Relaxed crystal structures

MgHfF6 (Fm-3m), relaxed in HSEsol:
{"group": "Fm-3m", "cell": {"a": 7.917}, "sites": [["Mg", "4a", 0, 0, 0], ["Hf", "4b", 0.5, 0.5, 0.5], ["F", "24e", 0.2488, 0, 0]]}

Lu2MgS4 (Fd-3m), relaxed in HSEsol:
{"group": "Fd-3m", "origin": 2, "cell": {"a": 10.891}, "sites": [["Mg", "8a", 0.125, 0.125, 0.125], ["Lu", "16d", 0.5, 0.5, 0.5], ["S", "32e", 0.2557, 0.2557, 0.2557]]}

BaMgGeO4 (P63), relaxed in r2SCAN:
{"group": "P6_3", "cell": {"a": 9.355, "c": 8.828}, "sites": [["Ba", "2a", 0, 0, 0.25], ["Ba", "2b", "1/3", "2/3", 0.2289], ["Ba", "2b", "2/3", "1/3", 0.2217], ["Mg", "6c", 0.685, 0.669, 0.5365], ["Ge", "6c", 0.6584, 0.9846, 0.4329], ["O", "6c", 0.7695, 0.9059, 0.5268], ["O", "6c", 0.4546, 0.903, 0.4973], ["O", "6c", 0.7692, 0.2011, 0.4381], ["O", "6c", 0.6441, 0.9151, 0.2457]]}
